Relaxed structures: amorphous Sb15Te49Se36

A learned potential made each cell by melting and quenching, and DFT then relaxed it at 0 K.

A cell of the glass, with its volume free (Sb14Se35Te48), relaxed in r2SCAN+rVV10:
97
Lattice="14.7979 0 0 0 14.7979 0 0 0 14.7979" pbc="T T T"
Sb 12.945 1.049 0.13
Se 12.599 3.625 0.109
Te 1.543 5.232 0.218
Te 2.78 7.751 0.172
Se 6.567 0.9 0.384
Se 10.047 0.919 0.485
Te 5.615 4.788 0.499
Te 10.576 10.513 0.682
Te 4.363 2.133 0.765
Se 8.609 7.399 0.794
Se 8.176 11.428 0.83
Te 2.789 14.219 1.115
Sb 5.291 12.949 1.827
Te 13.777 12.285 2.1
Sb 8.179 4.695 2.215
Te 12.4 7.859 2.393
Te 3.461 5.37 2.557
Se 4.106 10.87 2.931
Se 13.206 1.048 3.144
Te 14.05 3.409 3.117
Se 10.843 4.389 3.095
Te 6.108 8.048 3.244
Se 9.579 13.484 3.222
Se 7.708 2.26 3.296
Sb 10.317 1.603 3.376
Sb 11.373 11.536 3.448
Te 1.794 0.057 3.647
Te 1.486 8.77 3.569
Te 3.976 3.031 4.011
Te 14.401 6.718 3.998
Se 5.633 14.152 4.139
Sb 6.959 10.638 4.207
Se 7.119 5.947 4.295
Te 0.48 12.529 4.41
Te 10.584 7.793 4.538
Sb 3.921 12.472 5.258
Te 11.008 5.197 5.494
Se 3.061 8.142 5.467
Se 9.144 10.512 5.737
Sb 9.071 13.145 5.839
Te 14.426 3.238 5.944
Se 11.723 13.243 5.936
Se 10.446 1.822 6.052
Te 3.921 4.513 6.342
Sb 8.168 3.053 6.358
Te 1.277 5.41 6.406
Se 5.721 11.014 6.468
Te 13.057 8.539 6.701
Se 8.554 6.947 7.142
Te 1.79 0.924 7.248
Se 6.799 0.937 7.15
Te 2.625 9.848 7.383
Se 11.957 12.308 8.094
Te 3.933 14.024 8.14
Te 6.692 8.081 8.499
Te 0.428 8.649 8.574
Te 11.279 9.446 8.645
Te 14.773 12.208 8.809
Se 8.668 3.631 8.91
Te 14.599 0.202 9.007
Te 9.182 12.53 9.111
Te 5.967 5.293 9.222
Te 10.201 6.876 9.201
Te 12.933 3.7 9.283
Se 9.992 0.182 9.531
Se 3.478 6.21 9.512
Sb 7.525 1.322 9.655
Se 4.779 2.767 9.679
Te 2.59 12.31 9.854
Se 6.738 13.04 10.063
Te 12.98 6.241 10.397
Te 3.922 8.492 10.538
Te 1.36 3.653 10.812
Te 11.042 2.731 11.09
Te 10.733 12.365 11.795
Te 7.969 5.771 11.852
Sb 3.905 3.003 12.068
Se 7.686 9.572 12.063
Te 10.258 9.639 12.114
Se 0.673 9.861 12.107
Se 3.256 0.475 12.175
Se 12.478 0.901 12.17
Sb 0.709 1.049 12.194
Te 0.395 6.021 12.267
Sb 7.258 12.605 12.64
Se 6.54 0.378 12.845
Te 4.69 7.238 12.962
Se 14.514 13.421 12.988
Te 13.562 8.482 13.133
Se 7.162 3.768 13.171
Se 5.034 11.482 13.521
Te 10.092 6.515 13.709
Te 1.399 11.67 13.71
Se 11.849 12.384 14.301
Te 9.991 3.357 14.493
Sb 6.628 9.475 14.516
Se 0.718 2.089 14.618

A cell of the glass, with its volume free (Sb16Se37Te50), relaxed in r2SCAN+rVV10:
103
Lattice="15.0933 0 0 0 15.0933 0 0 0 15.0933" pbc="T T T"
Te 14.555 6.759 0.082
Te 3.074 4.327 0.156
Te 5.458 7.629 0.283
Se 0.652 12.304 0.587
Se 1.389 8.236 0.78
Te 12.311 10.681 0.774
Se 8.344 14.817 0.755
Se 12.196 0.348 0.926
Se 10.905 6.959 0.891
Sb 8.744 5.479 1.011
Se 8.317 11.38 1.168
Te 1.31 0.936 1.428
Te 0.568 4.431 1.395
Sb 2.843 13.399 1.521
Te 4.191 10.675 1.671
Te 9.017 1.786 2.245
Te 4.327 5.746 2.268
Te 6.252 3.49 2.353
Se 5.499 14.781 2.442
Sb 9.317 9.529 2.718
Te 7.263 7.596 2.894
Se 2.703 2.129 3.181
Te 13.155 8.835 3.151
Te 0.717 9.308 3.186
Se 10.09 4.462 3.273
Se 11.388 12.871 3.296
Sb 14.058 13.175 3.536
Sb 7.233 13.029 3.603
Se 13.957 0.686 3.895
Te 13.252 5.909 3.935
Se 5.49 11.105 3.903
Se 2.231 13.305 4.046
Te 0.783 5.764 4.32
Sb 3.999 0.15 4.507
Se 9.186 0.779 4.619
Se 10.431 7.514 5.047
Se 8.616 10.786 4.976
Te 3.619 8.056 5.178
Sb 11.299 2.268 5.291
Sb 8.721 5.365 5.296
Te 6.227 3.015 5.462
Te 11.067 11.566 5.511
Se 13.978 12.469 6.03
Sb 3.585 3.707 6.086
Te 14.969 9.741 6.305
Te 6.519 14.103 6.306
Sb 14.525 0.642 6.447
Te 6.045 8.189 6.365
Se 14.479 3.232 6.557
Te 2.536 10.446 6.836
Se 10.047 3.842 6.971
Te 0.702 7.01 7.046
Se 11.952 0.529 7.187
Se 3.05 1.388 7.22
Te 11.319 8.272 7.297
Te 5.725 11.733 7.52
Te 1.62 13.089 7.649
Te 13.15 6.282 7.723
Te 9.434 12.65 7.959
Se 3.796 5.013 8.341
Te 13.134 2.88 8.96
Te 5.037 8.505 9.03
Te 7.812 5.557 9.052
Sb 1.837 2.496 9.251
Te 9.27 1.24 9.59
Te 3.534 12.622 9.573
Se 0.18 0.422 9.682
Te 5.693 3.901 9.786
Te 11.426 12.394 9.832
Te 0.175 10.239 9.94
Te 7.244 12.397 10.064
Se 14.383 4.782 10.248
Se 7.214 7.778 10.174
Te 5.497 14.882 10.3
Se 10.57 10.243 10.864
Se 3.622 1.746 10.996
Te 11.328 1.964 11.303
Te 1.119 8.093 11.317
Te 1.581 14.088 11.468
Te 7.406 1.599 11.58
Te 14.666 12.184 11.827
Te 3.771 9.039 12.001
Se 11.614 5.959 12.135
Te 0.446 3.733 12.334
Sb 9.472 4.37 12.378
Se 8.129 13.151 12.6
Sb 9.478 11.003 13.193
Se 3.693 12.722 13.321
Se 3.718 6.866 13.413
Se 6.386 9.625 13.444
Se 7.989 6.281 13.453
Sb 10.491 7.808 13.574
Te 13.066 3.587 13.714
Te 13.224 9.141 13.727
Se 11.561 12.485 13.898
Te 2.609 1.473 13.986
Te 13.846 0.884 14.15
Te 2.174 10.792 14.171
Sb 10.338 14.926 14.199
Se 5.146 1.149 14.366
Se 6.052 3.295 14.657
Se 10.126 3.343 14.711
Sb 6.04 11.843 14.732

A cell of the glass, with its volume free (Sb14Se35Te48), relaxed in r2SCAN+rVV10:
97
Lattice="14.7501 0 0 0 14.7501 0 0 0 14.7501" pbc="T T T"
Te 3.745 1.187 0.256
Te 0.493 3.787 0.578
Te 14.086 10.92 0.609
Te 9.103 1.592 0.74
Sb 3.722 8.494 0.654
Sb 5.69 4.949 0.784
Te 8.269 12.767 0.864
Te 7.412 8.698 1.097
Se 1.347 7.572 1.228
Se 9.915 5.273 1.473
Se 12.275 8.412 1.481
Te 12.393 13.896 1.533
Te 1.696 14.102 1.677
Se 2.727 3.891 1.917
Te 4.217 12.771 1.931
Te 7.029 0.307 2.158
Se 11.283 1.372 2.161
Te 6.812 11.139 2.608
Se 13.683 5.145 2.732
Se 4.736 7.22 2.732
Te 8.493 3.981 3.191
Sb 10.958 11.869 3.165
Sb 9.654 7.699 3.283
Se 14.319 1.725 3.492
Sb 13.676 7.724 3.48
Te 3.483 10.561 3.493
Sb 2.62 5.875 3.618
Te 5.067 2.599 3.719
Se 1.135 11.203 4.271
Se 10.056 13.926 4.523
Se 3.329 0.871 4.583
Se 8.001 6.115 4.664
Se 9.072 9.993 4.847
Te 0.048 3.913 4.867
Se 12.761 11.024 4.853
Se 11.606 7.016 5.003
Se 4.4 4.653 5.146
Se 11.202 2.737 5.274
Te 14.371 0.032 5.421
Te 7.256 1.481 5.501
Se 2.324 8.291 6.207
Te 6.341 8.77 6.166
Sb 8.58 12.723 6.402
Sb 11.116 9.708 6.512
Te 1.484 12.228 6.573
Sb 11.432 0.613 6.769
Te 3.449 1.752 7.041
Te 13.998 6.129 7.017
Sb 11.219 4.554 7.141
Se 4.344 7.421 7.059
Se 6.288 3.051 7.312
Te 0.336 2.105 7.385
Se 8.796 0.39 7.594
Se 8.31 4.435 7.702
Se 6.462 10.634 7.912
Se 10.421 11.871 7.981
Se 4.223 14.288 7.995
Te 1.512 9.854 8.164
Se 9.087 7.876 8.264
Te 1.186 4.792 8.547
Te 13.41 8.442 8.791
Te 12.178 2.636 8.937
Te 13.514 13.686 9.48
Te 4.951 5.129 9.569
Te 11.041 6.944 9.682
Sb 8.223 9.826 9.881
Sb 5.635 0.72 9.961
Te 8.932 3.628 10.038
Te 3.646 2.786 10.285
Te 0.21 11.658 10.743
Te 4.911 10.768 10.94
Te 14.633 0.935 10.994
Te 2.445 7.784 10.971
Se 6.225 8.547 10.963
Te 13.909 4.972 11.215
Te 7.058 5.341 11.294
Se 7.714 12.982 11.341
Te 12.532 10.083 11.453
Se 4.118 14.104 11.517
Te 9.974 14.044 11.822
Te 10.057 8.408 12.173
Te 1.526 5.698 12.525
Se 1.887 9.64 12.695
Se 7.165 1.793 12.828
Te 11.056 2.797 12.894
Te 13.079 0.909 13.266
Te 11.591 12.149 13.264
Sb 6.016 13.676 13.325
Se 5.306 3.029 13.514
Se 5.015 11.203 13.451
Se 1.885 2.209 13.623
Te 12.316 5.151 13.583
Se 4.521 6.479 13.788
Sb 14.619 8.457 13.956
Te 0.864 12.939 14.032
Te 8.169 6.076 14.417
Te 9.572 10.216 14.466

A cell of the glass, with its volume free (Sb14Se35Te48), relaxed in r2SCAN+rVV10:
97
Lattice="14.7646 0 0 0 14.7646 0 0 0 14.7646" pbc="T T T"
Se 13.966 7.196 0.033
Sb 11.508 6.285 0.249
Te 9.051 1.475 0.331
Te 1.265 4.263 0.447
Se 8.29 11.454 0.364
Te 6.675 9.537 0.548
Se 5.793 13.999 0.639
Se 3.893 7.685 0.811
Se 2.085 0.364 1.018
Se 11.304 9.429 1.152
Se 6.476 5.475 1.406
Te 11.168 2.781 1.713
Sb 4.361 1.2 1.976
Sb 2.453 9.565 2.017
Se 4.394 11.322 2.115
Sb 13.596 8.678 2.174
Se 6.95 3.314 2.313
Te 13.42 12.364 2.367
Sb 3.429 5.596 2.511
Se 7.814 8.805 2.841
Se 13.978 3.32 2.961
Sb 9.726 10.58 2.959
Te 8.205 14.414 3.1
Se 12.362 6.799 3.522
Se 1.392 6.814 3.698
Se 10.573 0.216 3.892
Te 0.771 12.528 4.113
Te 2.812 2.996 4.217
Se 5.13 6.896 4.193
Se 4.356 14.213 4.347
Te 9.688 5.302 4.354
Se 1.192 0.334 4.493
Te 7.604 3.509 4.764
Sb 14.205 5.323 4.76
Te 13.716 1.525 4.916
Se 10.372 9.534 5.315
Te 7.164 13.49 5.546
Te 4.822 10.3 5.576
Te 4.695 1.651 5.719
Te 14.514 9.903 5.711
Te 8.136 7.04 5.984
Te 12.064 11.306 5.984
Te 3.834 6.351 6.299
Te 11.818 4.073 6.548
Te 10.299 0.713 6.557
Se 1.1 3.86 6.69
Te 3.299 12.366 6.793
Se 9.373 13.072 6.797
Te 13.795 7.526 7.052
Se 5.221 4.56 7.407
Te 13.479 14.486 7.459
Te 5.327 8.614 7.681
Te 9.733 7.23 8.192
Te 13.964 4.119 8.392
Se 5.7 14.084 8.541
Te 1.248 14.691 8.728
Te 9.566 4.537 8.832
Te 1.112 7.871 8.983
Te 12.488 10.118 9.278
Te 3.121 11.003 9.336
Se 10.207 1.324 9.392
Te 6.531 1.61 9.468
Te 3.232 4.834 9.463
Te 7.396 10.514 9.461
Sb 12.73 1.238 9.758
Te 10.961 12.3 9.958
Se 7.344 4.536 10.315
Te 0.857 12.393 10.318
Te 4.014 2.31 10.479
Te 5.589 12.527 10.715
Se 12.424 5.975 10.804
Te 5.207 6.96 10.899
Se 12.834 13.644 11.152
Se 1.473 4.581 11.518
Sb 14.6 7.334 11.506
Te 7.459 8.681 11.517
Te 2.963 8.479 11.626
Te 13.45 9.93 11.901
Se 8.344 13.72 11.858
Se 3.813 14.424 12.149
Te 10.703 7.081 12.358
Se 14.655 1.071 12.545
Te 8.191 3.596 12.593
Sb 9.368 11.486 12.627
Sb 10.751 0.213 13.146
Se 5.168 10.841 13.113
Sb 5.956 0.781 13.226
Te 2.801 5.804 13.42
Sb 2.241 1.922 13.683
Te 8.235 5.829 14.203
Se 10.995 12.678 14.282
Se 12.148 3.832 14.354
Se 4.843 2.789 14.527
Sb 3.656 12.413 14.514
Se 1.395 10.27 14.559
Te 13.357 0.624 14.673
Te 14.574 12.695 14.661

A cell of the glass, with its volume free (Sb16Se37Te50), relaxed in r2SCAN+rVV10:
103
Lattice="15.1258 0 0 0 15.1258 0 0 0 15.1258" pbc="T T T"
Se 9.626 4.696 0.234
Te 4.776 5.087 0.158
Te 5.165 11.359 0.545
Te 2.111 8.653 0.621
Se 10.285 10.263 0.693
Te 7.238 8.373 0.791
Se 8.331 0.915 0.866
Te 12.05 2.073 1.095
Te 0.994 14.32 1.265
Te 6.153 2.233 1.774
Te 9.939 8.053 1.813
Se 12.719 5.311 2.044
Se 5.615 6.784 1.978
Te 1.649 5.519 2.062
Se 2.298 3.002 2.198
Te 3.542 15.01 2.212
Te 13.159 7.871 2.348
Se 10.939 13.291 2.339
Te 15.102 2.155 3.103
Te 2.608 11.712 3.1
Se 0.8 9.87 3.173
Te 7.423 4.232 3.254
Se 6.487 12.642 3.511
Te 11.959 0.245 3.64
Sb 14.5 4.865 3.889
Te 13.719 11.331 3.853
Se 9.392 2.722 3.972
Se 2.934 6.286 4.151
Se 5.305 9.108 4.225
Sb 8.397 14.337 4.163
Se 8.276 6.714 4.781
Te 2.916 0.153 4.912
Se 10.872 9.209 5.236
Sb 6.941 10.827 5.35
Te 0.098 13.127 5.308
Sb 2.987 10.254 5.628
Te 12.05 13.326 5.748
Te 3.985 2.533 5.774
Se 11.699 5.316 5.767
Se 6.804 0.538 6.006
Te 13.913 2.415 6.013
Te 2.13 4.635 6.048
Sb 5.861 7.143 6.054
Te 14.64 7.966 6.112
Se 9.404 12.919 6.08
Sb 8.317 2.705 6.309
Sb 10.004 7.226 6.641
Se 4.885 11.743 6.749
Sb 12.716 9.979 6.916
Se 1.073 11.72 7.155
Te 0.213 0.791 7.703
Se 7.292 8.519 7.722
Te 10.41 1.701 7.883
Te 3.278 7.985 7.855
Te 12.569 4.514 7.996
Te 7.258 13.888 8.148
Te 14.852 6.279 8.195
Te 5.774 4.391 8.276
Te 3.097 13.93 8.716
Te 1.816 2.801 8.774
Sb 5.293 9.854 8.998
Te 11.345 8.963 9.158
Te 8.211 5.176 9.356
Se 5.271 15.003 9.508
Te 3.797 5.675 9.732
Te 11.147 12.924 9.674
Se 7.403 11.708 9.985
Te 8.874 2.561 10.119
Se 14.937 3.354 10.37
Se 12.561 14.898 10.381
Te 3.125 11.717 10.516
Te 12.803 10.795 10.762
Se 5.966 8.36 11.192
Se 13.522 6.694 11.45
Sb 5.64 12.562 11.746
Te 9.937 14.831 11.731
Sb 0.789 5.303 11.881
Se 14.74 8.717 11.934
Se 9.933 6.686 12.066
Te 1.614 15.067 12.117
Se 11.69 3.781 12.201
Te 9.11 9.149 12.238
Te 14.166 13.226 12.215
Se 7.385 0.081 12.275
Te 3.645 3.953 12.322
Te 4.115 1.262 12.385
Se 7.556 3.316 12.744
Te 4.776 9.942 12.766
Se 11.109 10.038 13.538
Sb 7.974 5.729 13.622
Se 0.502 11.433 13.571
Sb 12.496 5.655 13.761
Te 3.38 7.093 13.822
Sb 9.952 2.555 13.907
Se 14.979 4.591 14.191
Se 3.659 12.762 14.289
Te 0.808 1.207 14.464
Te 13.052 15.092 14.518
Se 7.46 12.313 14.747
Sb 6.476 14.734 14.673
Sb 14.488 8.249 14.8
Te 10.461 13.903 15.007
Se 13.952 10.763 15.099
